Relaxed structures: P3221 SiO2(01-11) on F-43m GaSb(110)

3 cells of SiO2(01-11) on 4 of GaSb(110), with [11-2-3] along [1-1-2]; the film is strained by +3.1% and +2.4% in the plane and −0.8% along its normal. The learned potential PET-MAD placed the film on the substrate, for up to three pairs of terminations. DFT then relaxed up to 6 Å on each side of the interface, with the rest of the substrate held and the rest of the film rigid, and the same atoms of each slab alone.

The interface (44 Ga, 108 O, 44 Sb and 54 Si atoms), relaxed in r2SCAN+rVV10:
250
Lattice="4.3202 6.1097 0 -12.9606 6.1097 0 0 0 56" pbc="T T F"
Sb -2.166 1.736 6.77
Sb -10.806 7.846 6.77
Sb -6.486 7.846 6.77
Sb -2.165 7.846 6.77
Ga -0.007 0.458 7.55
Ga -8.648 6.568 7.55
Ga -4.328 6.568 7.55
Ga -0.007 6.568 7.55
Ga -2.155 3.026 9.108
Ga -10.796 9.136 9.108
Ga -6.476 9.136 9.108
Ga -2.155 9.136 9.108
Sb -8.637 4.568 9.236
Sb -4.317 4.568 9.236
Sb 0.003 4.568 9.236
Sb -8.637 10.677 9.236
Sb -2.157 1.552 11.343
Sb -10.797 7.662 11.343
Sb -6.477 7.662 11.343
Sb -2.157 7.662 11.343
Ga 0.003 0.015 11.379
Ga -8.637 6.124 11.379
Ga -4.317 6.124 11.379
Ga 0.003 6.124 11.379
Ga -6.48 3.055 13.525
Ga -2.16 3.055 13.525
Ga 2.16 3.055 13.525
Sb -8.64 4.582 13.525
Sb -4.32 4.582 13.525
Sb 0 4.582 13.525
Ga -6.48 9.165 13.525
Sb -8.64 10.692 13.525
Ga 0 0 15.685
Sb -2.16 1.527 15.685
Ga -8.64 6.11 15.685
Ga -4.32 6.11 15.685
Ga 0 6.11 15.685
Sb -10.8 7.637 15.685
Sb -6.48 7.637 15.685
Sb -2.16 7.637 15.685
Ga -6.48 3.055 17.845
Ga -2.16 3.055 17.845
Ga 2.16 3.055 17.845
Sb -8.64 4.582 17.845
Sb -4.32 4.582 17.845
Sb 0 4.582 17.845
Ga -6.48 9.165 17.845
Sb -8.64 10.692 17.845
Ga 0 0 20.005
Sb -2.16 1.527 20.005
Ga -8.64 6.11 20.005
Ga -4.32 6.11 20.005
Ga 0 6.11 20.005
Sb -10.8 7.637 20.005
Sb -6.48 7.637 20.005
Sb -2.16 7.637 20.005
Ga -6.48 3.055 22.165
Ga -2.16 3.055 22.165
Ga 2.16 3.055 22.165
Sb -8.64 4.582 22.165
Sb -4.32 4.582 22.165
Sb 0 4.582 22.165
Ga -6.48 9.165 22.165
Sb -8.64 10.692 22.165
Sb -2.11 7.547 24.236
Sb -2.134 1.54 24.339
Ga -8.677 6.131 24.299
Ga -4.368 6.177 24.261
Ga 0.076 6.046 24.362
Sb -10.82 7.657 24.364
Sb -6.545 7.696 24.366
Ga -8.651 12.194 24.368
Sb -8.605 4.438 26.316
Sb -4.363 4.503 26.287
Ga -2.115 3.189 26.403
Ga -2.167 8.988 26.388
Ga -6.578 9.291 26.519
Sb 0.089 4.593 26.579
Ga -10.753 9.053 26.636
Sb -8.743 10.821 26.672
Ga -4.145 6.407 28.002
Ga -0.133 6.365 28.539
Sb -6.481 7.483 28.489
Ga -8.384 5.682 28.573
Sb -10.684 7.204 28.641
Sb -2.388 1.922 28.663
Sb -2.233 7.943 28.766
Ga 3.997 6.258 28.913
O -7.752 4.682 30.012
O -9.937 8.277 30.151
O 0.107 5.669 30.254
Si -3.203 3.056 30.976
Si -6.065 7.563 31.006
O -3.847 4.545 31.23
Si 3.773 5.469 31.156
O -4.565 7.052 31.304
O 0.749 2.575 31.363
O -2.054 6.532 31.53
Si -0.429 6.468 31.524
Si -10.603 8.847 31.497
O -6.205 9.082 31.476
Si -7.835 5.133 31.552
O 0.125 8.028 31.571
O -7.66 11.274 31.616
O -1.788 3.187 31.741
O 2.787 4.288 31.663
O -7.106 6.583 31.759
O -9.408 5.371 31.863
Si -3.509 5.998 31.93
O -1.037 0.69 31.968
Si -6.348 10.53 32.143
Si -0.58 2.22 32.191
O -7.227 4.087 32.663
O -10.124 8.044 32.816
O -0.02 5.737 32.9
O -3.631 6.046 33.554
O -6.414 10.316 33.728
O -0.352 2.517 33.752
Si -7.017 3.75 34.247
Si -9.909 7.825 34.394
Si 0.147 5.786 34.492
O -2.851 3.063 34.643
O -5.446 3.511 34.594
O -5.765 7.081 34.656
O -8.355 7.496 34.674
O -3.521 8.507 34.661
O -8.672 11.24 34.662
O 1.704 5.514 34.768
Si -4.152 7.001 34.77
Si -1.258 3.137 34.932
O -10.826 6.605 34.943
Si -7.074 11.201 34.89
O -7.467 5.056 35.123
O -0.275 7.212 35.114
O -0.802 4.668 35.193
O -10.308 9.182 35.18
Si -4.272 2.67 35.32
Si -7.163 6.646 35.345
Si 2.916 4.655 35.358
O -0.921 2.2 36.19
O -3.801 6.274 36.19
O -6.682 10.347 36.19
O -4.167 2.962 36.925
O 3.033 4.999 36.925
O -7.047 7.035 36.925
Si -0.63 2.242 37.779
Si -3.51 6.315 37.779
Si -6.391 10.388 37.779
O -6.513 3.593 37.948
O 0.687 5.63 37.948
O -9.393 7.666 37.948
O 0.961 2.072 38.033
O -1.92 6.145 38.033
O -4.8 10.218 38.033
Si -4.908 3.603 38.205
Si 2.292 5.639 38.205
Si -7.788 7.676 38.205
O -1.095 3.671 38.373
O -11.176 5.707 38.373
O -3.976 7.744 38.373
O -1.478 1.039 38.463
O -4.358 5.112 38.463
O -7.238 9.185 38.463
Si -0.73 5.228 38.628
Si -10.81 7.264 38.628
Si -3.61 9.301 38.628
O -4.555 2.686 39.483
O 2.646 4.723 39.483
O -7.435 6.759 39.483
O -0.6 5.484 40.218
O -10.681 7.521 40.218
O -3.48 9.558 40.218
Si -4.264 2.727 41.073
Si 2.937 4.764 41.073
Si -7.144 6.801 41.073
O -0.066 2.042 41.242
O -2.946 6.115 41.242
O -5.826 10.189 41.242
O -2.673 2.557 41.326
O -5.553 6.63 41.326
O -8.433 10.704 41.326
Si -8.541 4.088 41.498
Si -1.341 6.125 41.498
Si -11.422 8.161 41.498
O -4.729 4.156 41.666
O 2.471 6.193 41.666
O -7.609 8.229 41.666
O 2.089 3.561 41.756
O -7.992 5.597 41.756
O -0.791 7.634 41.756
Si -1.483 1.64 41.922
Si -4.363 5.713 41.922
Si -7.243 9.786 41.922
O -0.988 5.208 42.777
O -11.068 7.245 42.777
O -3.868 9.281 42.777
O -1.353 1.897 43.512
O -4.233 5.97 43.512
O -7.114 10.043 43.512
Si -0.621 5.237 44.346
Si -10.702 7.273 44.346
Si -3.502 9.31 44.346
O -3.711 2.638 44.38
O -6.591 6.711 44.38
O -9.471 10.784 44.38
O 0.925 4.918 44.484
O -9.156 6.955 44.484
O -1.956 8.992 44.484
Si -2.157 2.481 44.76
Si -5.038 6.554 44.76
Si -7.918 10.628 44.76
O -8.222 4.611 44.972
O -1.021 6.647 44.972
O -11.102 8.684 44.972
Si 2.162 4.163 45.193
Si -7.919 6.2 45.193
Si -0.719 8.236 45.193
O -1.488 4.017 45.27
O -11.569 6.054 45.27
O -4.368 8.09 45.27
O -1.982 1.426 45.928
O -4.862 5.5 45.928
O -7.742 9.573 45.928
O -4.837 2.473 46.722
O 2.363 4.51 46.722
O -7.717 6.546 46.722
Si -1.456 4.414 47.21
Si -11.537 6.451 47.21
Si -4.337 8.487 47.21
O -0.071 5.154 47.284
O -10.152 7.191 47.284
O -2.952 9.227 47.284
O 0.132 1.227 47.387
O -2.748 5.3 47.387
O -5.628 9.373 47.387
Si -1.475 1.443 47.481
Si -4.355 5.516 47.481
Si -7.235 9.59 47.481
O -1.661 2.998 47.905
O -4.541 7.071 47.905
O -7.421 11.145 47.905
Si -5.756 2.918 48.053
Si 1.444 4.955 48.053
Si -8.636 6.991 48.053
O -5.175 4.455 48.318
O 2.025 6.491 48.318
O -8.055 8.528 48.318
O 1.397 3.956 49.214
O -8.683 5.992 49.214
O -1.483 8.029 49.214

The strained slab of P3221 SiO2(01-11) alone (108 O and 54 Si atoms), relaxed in r2SCAN+rVV10:
162
Lattice="4.3202 6.1097 0 -12.9606 6.1097 0 0 0 32" pbc="T T F"
O -6.683 4.303 6.737
O 0.2 7.941 6.825
O -9.881 9.899 6.885
O -9.318 4.532 7.645
O -0.834 0.534 7.681
O -3.671 4.71 7.671
O -2.177 6.934 7.716
O 0.692 2.79 7.767
O -1.958 2.906 7.836
Si -3.565 3.101 7.764
Si -9.269 11.15 7.83
Si -7.658 4.604 7.872
O -7.67 10.982 7.876
O -4.866 7.002 8.028
Si -0.657 7.322 8.1
Si 2.219 3.151 8.16
Si -0.675 2.045 8.274
Si -3.49 6.184 8.276
Si -6.324 10.301 8.46
O -7.413 6.143 8.608
O -6.697 8.714 8.6
Si -6.264 7.203 8.769
O -4.573 2.567 8.979
O 2.668 4.502 9.037
O -0.059 6.08 8.997
O -10.217 8.012 9.088
O -7.479 3.644 9.221
O -0.648 2.093 9.897
O -3.379 6.257 9.917
O -6.157 10.814 9.979
Si 0.125 5.855 10.614
O -5.833 7.005 10.642
Si -9.957 7.924 10.699
Si -7.169 3.709 10.77
O -2.909 3.078 10.947
O -0.695 4.516 11.046
O -8.368 7.633 10.951
O -8.613 11.354 10.952
Si -1.295 3 11.082
O 1.665 5.716 11.082
Si -4.122 7.058 11.091
O -5.611 3.582 11.166
Si -7.019 11.361 11.213
O -10.827 6.776 11.444
O -0.424 7.193 11.367
O -3.749 8.591 11.378
O -10.347 9.318 11.392
O -7.622 5.121 11.46
Si -4.349 2.652 11.58
Si 2.904 4.794 11.561
Si -7.274 6.67 11.608
O -0.921 2.202 12.433
O -3.801 6.275 12.433
O -6.682 10.348 12.433
O -4.167 2.963 13.168
O 3.033 5 13.168
O -7.047 7.037 13.168
Si -0.63 2.243 14.022
Si -3.51 6.316 14.022
Si -6.391 10.389 14.022
O -6.513 3.594 14.191
O 0.687 5.631 14.191
O -9.393 7.667 14.191
O 0.961 2.073 14.276
O -1.92 6.146 14.276
O -4.8 10.219 14.276
Si -4.908 3.604 14.448
Si 2.292 5.64 14.448
Si -7.788 7.677 14.448
O -1.095 3.672 14.615
O -11.176 5.708 14.615
O -3.976 7.745 14.615
O -1.478 1.04 14.706
O -4.358 5.113 14.706
O -7.238 9.186 14.706
Si -0.73 5.229 14.871
Si -10.81 7.265 14.871
Si -3.61 9.302 14.871
O -4.555 2.687 15.726
O 2.646 4.724 15.726
O -7.435 6.76 15.726
O -0.6 5.486 16.461
O -10.681 7.522 16.461
O -3.48 9.559 16.461
Si -4.264 2.728 17.316
Si 2.937 4.765 17.316
Si -7.144 6.802 17.316
O -0.066 2.043 17.485
O -2.946 6.116 17.485
O -5.826 10.19 17.485
O -2.673 2.558 17.569
O -5.553 6.631 17.569
O -8.433 10.705 17.569
Si -8.541 4.089 17.741
Si -1.341 6.126 17.741
Si -11.422 8.162 17.741
O -4.729 4.157 17.909
O 2.471 6.194 17.909
O -7.609 8.23 17.909
O 2.089 3.562 17.999
O -7.992 5.598 17.999
O -0.791 7.635 17.999
Si -1.483 1.641 18.165
Si -4.363 5.714 18.165
Si -7.243 9.787 18.165
O -0.988 5.209 19.02
O -11.068 7.246 19.02
O -3.868 9.283 19.02
O -1.353 1.898 19.755
O -4.234 5.971 19.755
O -7.114 10.044 19.755
O -3.711 2.639 20.623
Si -0.621 5.238 20.589
O -6.591 6.712 20.623
Si -10.702 7.274 20.589
Si -3.502 9.311 20.589
O -9.471 10.785 20.623
O 0.925 4.919 20.727
O -9.156 6.956 20.727
O -1.956 8.993 20.727
Si -2.157 2.482 21.003
Si -5.038 6.556 21.003
Si -7.918 10.629 21.003
O -8.222 4.612 21.215
O -1.021 6.648 21.215
O -11.102 8.685 21.215
Si 2.162 4.164 21.436
Si -7.919 6.201 21.436
Si -0.719 8.238 21.436
O -1.488 4.018 21.513
O -11.569 6.055 21.513
O -4.368 8.091 21.513
O -1.982 1.427 22.171
O -4.862 5.501 22.171
O -7.742 9.574 22.171
O -4.837 2.474 22.965
O 2.363 4.511 22.965
O -7.717 6.547 22.965
Si -1.456 4.415 23.453
O -0.072 5.155 23.527
Si -11.537 6.452 23.453
O -10.152 7.192 23.527
Si -4.337 8.488 23.453
O -2.952 9.229 23.527
O 0.132 1.228 23.63
O -2.748 5.301 23.63
O -5.628 9.374 23.63
Si -1.475 1.444 23.724
Si -4.355 5.518 23.724
Si -7.235 9.591 23.724
O -1.661 2.999 24.147
O -4.541 7.073 24.147
O -7.421 11.146 24.147
Si -5.756 2.919 24.296
Si 1.444 4.956 24.296
Si -8.636 6.993 24.296
O -5.175 4.456 24.561
O 2.025 6.493 24.561
O -8.055 8.529 24.561
O 1.397 3.957 25.457
O -8.683 5.994 25.457
O -1.483 8.03 25.457
